Relaxed structures from a DFT study of Co(EtCp) adsorbed on Si-terminated CoSi2(111)

They can include metastable forms and reference structures, such as a clean host or a free molecule. Learned potentials proposed many of the starting structures, and made any amorphous part.

A slab (C7Co37H9Si72), relaxed in rev-vdW-DF2 with the first 54 atoms held:
125
Lattice="11.3475 0 0 -5.6737 9.8272 0 0 0 30" pbc="T T F"
Si 0 2.184 6
Si 3.783 2.184 6
Si 7.565 2.184 6
Si -1.891 5.46 6
Si 1.891 5.46 6
Si 5.674 5.46 6
Si -3.782 8.735 6
Si 0 8.735 6
Si 3.783 8.735 6
Co 1.891 1.092 6.772
Co 5.674 1.092 6.772
Co 9.456 1.092 6.772
Co 0 4.368 6.772
Co 3.783 4.368 6.772
Co 7.565 4.368 6.772
Co -1.891 7.643 6.772
Co 1.891 7.643 6.772
Co 5.674 7.643 6.772
Si 0 0 7.544
Si 3.783 0 7.544
Si 7.565 0 7.544
Si -1.891 3.276 7.544
Si 1.891 3.276 7.544
Si 5.674 3.276 7.544
Si -3.783 6.552 7.544
Si 0 6.552 7.544
Si 3.783 6.552 7.544
Si 1.891 1.092 9.088
Si 5.674 1.092 9.088
Si 9.456 1.092 9.088
Si 0 4.368 9.088
Si 3.783 4.368 9.088
Si 7.565 4.368 9.088
Si -1.891 7.643 9.088
Si 1.891 7.643 9.088
Si 5.674 7.643 9.088
Co 0 0 9.861
Co 3.783 0 9.861
Co 7.565 0 9.861
Co -1.891 3.276 9.861
Co 1.891 3.276 9.861
Co 5.674 3.276 9.861
Co -3.783 6.552 9.861
Co 0 6.552 9.861
Co 3.783 6.552 9.861
Si 0 2.184 10.633
Si 3.783 2.184 10.633
Si 7.565 2.184 10.633
Si -1.891 5.46 10.633
Si 1.891 5.46 10.633
Si 5.674 5.46 10.633
Si -3.782 8.735 10.633
Si 0 8.735 10.633
Si 3.783 8.735 10.633
Si -1.863 3.261 12.189
Si 1.92 3.26 12.188
Si 5.701 3.253 12.188
Si -3.749 6.539 12.188
Si 0.028 6.535 12.196
Si 3.804 6.539 12.187
Si -5.645 9.81 12.189
Si -1.863 9.812 12.196
Si 1.92 9.812 12.196
Co 0.026 2.169 12.938
Co 3.81 2.171 12.946
Co 7.588 2.173 12.946
Co -1.869 5.447 12.946
Co 1.92 5.445 12.945
Co 5.698 5.444 12.9
Co -3.756 8.718 12.946
Co 0.026 8.721 12.942
Co 3.809 8.718 12.945
Si 1.911 1.081 13.71
Si 5.694 1.079 13.731
Si 9.478 1.081 13.708
Si 0.021 4.355 13.709
Si 3.801 4.354 13.71
Si 7.587 4.356 13.71
Si -1.869 7.633 13.734
Si 1.911 7.632 13.731
Si 5.696 7.633 13.705
Si 5.694 5.447 15.146
Si 0.021 2.172 15.258
Si 3.795 2.178 15.258
Si 7.589 2.178 15.258
Si -1.87 5.444 15.257
Si 1.908 5.441 15.256
Si -3.767 8.729 15.259
Si 0.019 8.726 15.255
Si 3.807 8.729 15.255
Co 1.909 1.082 16.015
Co 5.691 1.081 16.048
Co 9.472 1.083 16.012
Co 0.017 4.359 16.014
Co 3.849 4.388 16.033
Co 7.534 4.389 16.034
Co 5.693 7.574 16.019
Co -1.866 7.638 16.054
Co 1.902 7.637 16.05
Si 3.765 6.562 16.648
Si 5.688 3.243 16.66
Si -1.879 3.272 16.686
Si 1.907 3.272 16.688
Si 0.013 6.539 16.71
Si -3.736 6.561 16.659
Si -5.663 9.814 16.685
Si -1.88 9.823 16.706
Si 1.908 9.821 16.701
Co 5.681 5.458 17.764
H 7.588 2.321 18.915
H 5.043 2.303 19.225
H 4.24 7.359 19.348
C 4.908 6.501 19.384
C 6.338 6.549 19.4
H 6.949 7.448 19.37
H 3.495 4.755 19.48
H 7.865 4.907 19.536
C 4.518 5.127 19.471
C 6.819 5.203 19.504
C 5.696 4.315 19.581
C 7.104 2.214 19.898
C 5.717 2.85 19.909
H 7.034 1.139 20.114
H 7.761 2.67 20.654
H 5.266 2.743 20.913

A slab (C7Co37H9Si72), relaxed in rev-vdW-DF2 with the first 54 atoms held:
125
Lattice="11.3475 0 0 -5.6737 9.8272 0 0 0 30" pbc="T T F"
Si 0 2.184 6
Si 3.783 2.184 6
Si 7.565 2.184 6
Si -1.891 5.46 6
Si 1.891 5.46 6
Si 5.674 5.46 6
Si -3.782 8.735 6
Si 0 8.735 6
Si 3.783 8.735 6
Co 1.891 1.092 6.772
Co 5.674 1.092 6.772
Co 9.456 1.092 6.772
Co 0 4.368 6.772
Co 3.783 4.368 6.772
Co 7.565 4.368 6.772
Co -1.891 7.643 6.772
Co 1.891 7.643 6.772
Co 5.674 7.643 6.772
Si 0 0 7.544
Si 3.783 0 7.544
Si 7.565 0 7.544
Si -1.891 3.276 7.544
Si 1.891 3.276 7.544
Si 5.674 3.276 7.544
Si -3.783 6.552 7.544
Si 0 6.552 7.544
Si 3.783 6.552 7.544
Si 1.891 1.092 9.088
Si 5.674 1.092 9.088
Si 9.456 1.092 9.088
Si 0 4.368 9.088
Si 3.783 4.368 9.088
Si 7.565 4.368 9.088
Si -1.891 7.643 9.088
Si 1.891 7.643 9.088
Si 5.674 7.643 9.088
Co 0 0 9.861
Co 3.783 0 9.861
Co 7.565 0 9.861
Co -1.891 3.276 9.861
Co 1.891 3.276 9.861
Co 5.674 3.276 9.861
Co -3.783 6.552 9.861
Co 0 6.552 9.861
Co 3.783 6.552 9.861
Si 0 2.184 10.633
Si 3.783 2.184 10.633
Si 7.565 2.184 10.633
Si -1.891 5.46 10.633
Si 1.891 5.46 10.633
Si 5.674 5.46 10.633
Si -3.782 8.735 10.633
Si 0 8.735 10.633
Si 3.783 8.735 10.633
Si -1.858 3.264 12.188
Si 1.92 3.26 12.196
Si 5.696 3.263 12.187
Si -3.753 6.534 12.188
Si 0.029 6.536 12.196
Si 3.811 6.536 12.196
Si -5.647 9.813 12.19
Si -1.86 9.811 12.188
Si 1.918 9.805 12.188
Co 0.022 2.172 12.946
Co 3.812 2.169 12.945
Co 7.59 2.169 12.899
Co -1.863 5.442 12.947
Co 1.917 5.446 12.944
Co 5.7 5.442 12.943
Co -3.755 8.721 12.936
Co 0.03 8.722 12.948
Co 3.804 8.724 12.946
Si 1.913 1.079 13.706
Si 5.695 1.078 13.71
Si 9.478 1.08 13.71
Si 0.024 4.358 13.737
Si 3.803 4.356 13.732
Si 7.588 4.357 13.704
Si -1.87 7.632 13.708
Si 1.913 7.63 13.738
Si 5.696 7.632 13.703
Si 7.587 2.171 15.145
Si 0.019 2.172 15.257
Si 3.802 2.165 15.256
Si -1.875 5.451 15.261
Si 1.91 5.451 15.258
Si 5.699 5.454 15.253
Si -3.758 8.723 15.254
Si 0.018 8.729 15.262
Si 3.802 8.729 15.258
Co 1.909 1.083 16.01
Co 5.747 1.111 16.03
Co 9.42 1.114 16.033
Co 7.585 4.299 16.019
Co -1.871 7.634 16.012
Co 5.691 7.634 16.003
Co 0.025 4.361 16.059
Co 3.793 4.362 16.051
Co 1.911 7.63 16.061
Si 5.657 3.287 16.637
Si -1.845 3.284 16.673
Si 1.905 3.262 16.711
Si -3.771 6.54 16.682
Si 0.01 6.548 16.709
Si 3.804 6.547 16.709
Si -5.661 9.822 16.66
Si -1.873 9.823 16.685
Si 1.91 9.787 16.688
Co 7.574 2.194 17.766
H 3.902 8.982 18.98
H -0.672 1.469 19.117
H 6.423 4.299 19.315
H 5.239 1.854 19.358
C 6.308 2.051 19.405
C 6.932 3.34 19.375
C 7.34 1.067 19.518
C 8.346 3.141 19.46
H -2.25 3.928 19.495
C 8.608 1.734 19.582
H 1.51 9.82 19.596
C 9.944 1.117 19.865
C 4.261 9.42 19.925
H 5.274 9.034 20.101
H 3.613 9.055 20.738
H 10.292 1.526 20.833

A slab (C7Co37H9Si72), relaxed in rev-vdW-DF2 with the first 54 atoms held:
125
Lattice="11.3475 0 0 -5.6737 9.8272 0 0 0 30" pbc="T T F"
Si 0 2.184 6
Si 3.783 2.184 6
Si 7.565 2.184 6
Si -1.891 5.46 6
Si 1.891 5.46 6
Si 5.674 5.46 6
Si -3.782 8.735 6
Si 0 8.735 6
Si 3.783 8.735 6
Co 1.891 1.092 6.772
Co 5.674 1.092 6.772
Co 9.456 1.092 6.772
Co 0 4.368 6.772
Co 3.783 4.368 6.772
Co 7.565 4.368 6.772
Co -1.891 7.643 6.772
Co 1.891 7.643 6.772
Co 5.674 7.643 6.772
Si 0 0 7.544
Si 3.783 0 7.544
Si 7.565 0 7.544
Si -1.891 3.276 7.544
Si 1.891 3.276 7.544
Si 5.674 3.276 7.544
Si -3.783 6.552 7.544
Si 0 6.552 7.544
Si 3.783 6.552 7.544
Si 1.891 1.092 9.088
Si 5.674 1.092 9.088
Si 9.456 1.092 9.088
Si 0 4.368 9.088
Si 3.783 4.368 9.088
Si 7.565 4.368 9.088
Si -1.891 7.643 9.088
Si 1.891 7.643 9.088
Si 5.674 7.643 9.088
Co 0 0 9.861
Co 3.783 0 9.861
Co 7.565 0 9.861
Co -1.891 3.276 9.861
Co 1.891 3.276 9.861
Co 5.674 3.276 9.861
Co -3.783 6.552 9.861
Co 0 6.552 9.861
Co 3.783 6.552 9.861
Si 0 2.184 10.633
Si 3.783 2.184 10.633
Si 7.565 2.184 10.633
Si -1.891 5.46 10.633
Si 1.891 5.46 10.633
Si 5.674 5.46 10.633
Si -3.782 8.735 10.633
Si 0 8.735 10.633
Si 3.783 8.735 10.633
Si -1.857 3.264 12.188
Si 1.919 3.258 12.195
Si 5.695 3.264 12.187
Si -3.755 6.535 12.189
Si 0.028 6.534 12.196
Si 3.812 6.535 12.196
Si -5.646 9.811 12.189
Si -1.863 9.812 12.189
Si 1.919 9.805 12.188
Co 0.022 2.17 12.945
Co 3.811 2.17 12.946
Co 7.591 2.171 12.9
Co -1.867 5.441 12.947
Co 1.918 5.444 12.942
Co 5.701 5.442 12.947
Co -3.757 8.721 12.939
Co 0.029 8.722 12.945
Co 3.805 8.722 12.945
Si 1.913 1.079 13.711
Si 5.694 1.079 13.705
Si 9.478 1.079 13.708
Si 0.022 4.356 13.73
Si 3.803 4.356 13.734
Si 7.586 4.358 13.713
Si -1.872 7.632 13.708
Si 1.912 7.629 13.731
Si 5.696 7.632 13.71
Si 7.585 2.175 15.146
Si 0.019 2.165 15.257
Si 3.801 2.167 15.258
Si 1.911 5.446 15.255
Si -1.88 5.451 15.259
Si 5.697 5.452 15.258
Si -3.762 8.725 15.258
Si 0.012 8.726 15.256
Si 3.809 8.725 15.255
Co 1.908 1.083 16.016
Co 5.743 1.112 16.02
Co 9.423 1.108 16.029
Co 7.58 4.3 16.037
Co 0.02 4.358 16.046
Co -1.874 7.633 16.012
Co 1.91 7.624 16.049
Co 5.69 7.635 16.014
Co 3.794 4.361 16.055
Si 1.906 9.781 16.644
Si -1.854 3.278 16.658
Si 1.902 3.265 16.709
Si 5.658 3.286 16.663
Si -3.773 6.542 16.687
Si 0.012 6.546 16.697
Si 3.8 6.547 16.71
Si -5.665 9.823 16.69
Si -1.873 9.823 16.686
Co 7.583 2.158 17.764
H -1.939 5.342 18.931
H -0.688 3.117 19.206
H 0.938 9.807 19.343
C 7.044 0.977 19.382
C 6.316 2.209 19.404
H 5.233 2.313 19.38
H 9.255 0.575 19.47
C 8.438 1.294 19.465
C 7.266 3.276 19.508
H 7.024 4.335 19.543
C 8.585 2.717 19.578
C -1.486 3.438 19.901
C -1.598 4.959 19.906
H -0.619 5.414 20.113
H -2.304 5.308 20.675
H -1.165 3.084 20.899

A slab (C7Co37H9Si72), relaxed in rev-vdW-DF2 with the first 54 atoms held:
125
Lattice="11.3475 0 0 -5.6737 9.8272 0 0 0 30" pbc="T T F"
Si 0 2.184 6
Si 3.783 2.184 6
Si 7.565 2.184 6
Si -1.891 5.46 6
Si 1.891 5.46 6
Si 5.674 5.46 6
Si -3.782 8.735 6
Si 0 8.735 6
Si 3.783 8.735 6
Co 1.891 1.092 6.772
Co 5.674 1.092 6.772
Co 9.456 1.092 6.772
Co 0 4.368 6.772
Co 3.783 4.368 6.772
Co 7.565 4.368 6.772
Co -1.891 7.643 6.772
Co 1.891 7.643 6.772
Co 5.674 7.643 6.772
Si 0 0 7.544
Si 3.783 0 7.544
Si 7.565 0 7.544
Si -1.891 3.276 7.544
Si 1.891 3.276 7.544
Si 5.674 3.276 7.544
Si -3.783 6.552 7.544
Si 0 6.552 7.544
Si 3.783 6.552 7.544
Si 1.891 1.092 9.088
Si 5.674 1.092 9.088
Si 9.456 1.092 9.088
Si 0 4.368 9.088
Si 3.783 4.368 9.088
Si 7.565 4.368 9.088
Si -1.891 7.643 9.088
Si 1.891 7.643 9.088
Si 5.674 7.643 9.088
Co 0 0 9.861
Co 3.783 0 9.861
Co 7.565 0 9.861
Co -1.891 3.276 9.861
Co 1.891 3.276 9.861
Co 5.674 3.276 9.861
Co -3.783 6.552 9.861
Co 0 6.552 9.861
Co 3.783 6.552 9.861
Si 0 2.184 10.633
Si 3.783 2.184 10.633
Si 7.565 2.184 10.633
Si -1.891 5.46 10.633
Si 1.891 5.46 10.633
Si 5.674 5.46 10.633
Si -3.782 8.735 10.633
Si 0 8.735 10.633
Si 3.783 8.735 10.633
Si -1.871 3.263 12.187
Si 1.924 3.263 12.188
Si 5.702 3.258 12.196
Si -3.755 6.535 12.195
Si 0.028 6.534 12.189
Si 3.811 6.535 12.196
Si -5.648 9.804 12.188
Si -1.865 9.811 12.189
Si 1.92 9.811 12.189
Co 0.023 2.168 12.899
Co 3.804 2.171 12.946
Co 7.594 2.168 12.947
Co -1.866 5.441 12.945
Co 1.917 5.441 12.946
Co 5.699 5.444 12.943
Co -3.762 8.722 12.945
Co 0.026 8.719 12.937
Co 3.811 8.722 12.948
Si 1.912 1.079 13.705
Si 5.695 1.078 13.707
Si 9.475 1.077 13.713
Si 0.021 4.357 13.705
Si 3.805 4.357 13.735
Si 7.584 4.355 13.732
Si -1.87 7.631 13.706
Si 1.911 7.631 13.709
Si 5.694 7.629 13.735
Si 0.018 2.171 15.144
Si 3.802 2.169 15.257
Si 7.584 2.165 15.258
Si 5.692 5.448 15.257
Si -1.868 5.451 15.256
Si 1.905 5.452 15.258
Si -3.762 8.726 15.256
Si 0.021 8.721 15.256
Si 3.796 8.728 15.262
Co 1.855 1.111 16.023
Co 5.69 1.081 16.011
Co 9.527 1.111 16.036
Co 0.017 4.298 16.021
Co -1.877 7.632 16.009
Co 1.908 7.632 16.013
Co 3.806 4.361 16.056
Co 7.575 4.36 16.052
Co 5.691 7.626 16.056
Si 1.934 3.284 16.656
Si 5.687 3.261 16.711
Si 9.44 3.287 16.654
Si -3.765 6.546 16.709
Si 0.01 6.537 16.684
Si 3.791 6.546 16.708
Si -1.883 9.819 16.669
Si 1.906 9.822 16.685
Si 5.693 9.783 16.672
Co 0.018 2.181 17.761
H 3.257 2.477 19.17
H 2.921 0.753 19.359
H 9.268 1.19 19.401
C 10.242 1.671 19.434
C -0.862 3.082 19.415
H -1.617 3.865 19.411
C 0.161 1.008 19.487
C 1.199 1.999 19.514
C 0.555 3.281 19.451
H 1.062 4.244 19.459
H -5.355 9.759 19.547
C 2.656 1.751 19.743
C 3.006 1.85 21.235
H 4.077 1.656 21.386
H 2.781 2.852 21.629
H 2.438 1.118 21.827
